Relaxed surfaces of MnPd3In4Ti8 (P4/mmm)

Miller indices refer to the conventional cell with roughly a = 6.2 Å, c = 6.9 Å. A slab's termination, or an adsorbate's site, needn't be the most stable one. Unless it was free, the lattice is the bulk crystal's, which may come from another functional.

A (102) slab (16 In, 4 Mn, 12 Pd and 32 Ti atoms, net moment 0.4 μB), relaxed in r2SCAN with the first 24 atoms held:
64
Lattice="6.507 0 0 0 14.7282 0 0 0 25.9693" pbc="T T F"
Ti 1.582 2.042 11.293
Ti 4.925 2.042 11.293
Ti 1.582 9.598 11.682
Ti 4.925 9.598 11.682
In 0 4.296 12.236
In 3.253 4.296 12.236
Mn 0 11.66 12.236
Pd 3.253 11.66 12.236
Ti 1.582 13.723 12.79
Ti 4.925 13.723 12.79
Ti 1.582 6.55 13.179
Ti 4.925 6.55 13.179
In 0 1.33 13.693
In 3.253 1.33 13.693
Pd 0 8.694 13.693
Pd 3.253 8.694 13.693
Ti 1.582 10.839 14.207
Ti 4.925 10.839 14.207
Ti 1.582 3.666 14.596
Ti 4.925 3.666 14.596
Mn 0 5.728 15.151
Pd 3.253 5.728 15.151
In 0 13.092 15.151
In 3.253 13.092 15.151
Ti 1.417 3.579 7.484
Ti 5.09 3.579 7.484
In 0 13.301 8.002
Pd 3.253 5.52 8.053
Pd 0 5.842 8.105
In 3.253 13.413 8.18
Ti 1.742 7.829 8.494
Ti 4.765 7.829 8.494
Ti 1.454 0.991 8.65
Ti 5.053 0.991 8.65
In 0 10.183 8.977
In 3.253 10.279 9.009
Pd 3.253 2.898 9.382
Mn 0 3.009 9.46
Ti 1.599 5.013 9.946
Ti 4.908 5.013 9.946
Ti 1.539 12.33 10.331
Ti 4.968 12.33 10.331
Pd 3.253 0.037 10.786
In 0 7.327 10.791
Pd 0 14.56 10.762
In 3.253 7.316 10.897
Ti 1.55 7.92 15.696
Ti 4.957 7.92 15.696
Ti 1.625 0.635 16.027
Ti 4.882 0.635 16.027
Pd 0 2.733 16.632
Pd 3.253 2.809 16.692
In 3.253 10.153 16.756
In 0 10.137 16.964
Ti 1.524 4.868 17.121
Ti 4.983 4.868 17.121
Ti 1.537 12.549 17.512
Ti 4.97 12.549 17.512
Mn 0 14.506 17.73
In 3.253 7.103 17.909
Pd 3.253 14.532 17.941
In 0 7.126 18.029
Ti 1.48 1.664 18.541
Ti 5.027 1.664 18.541
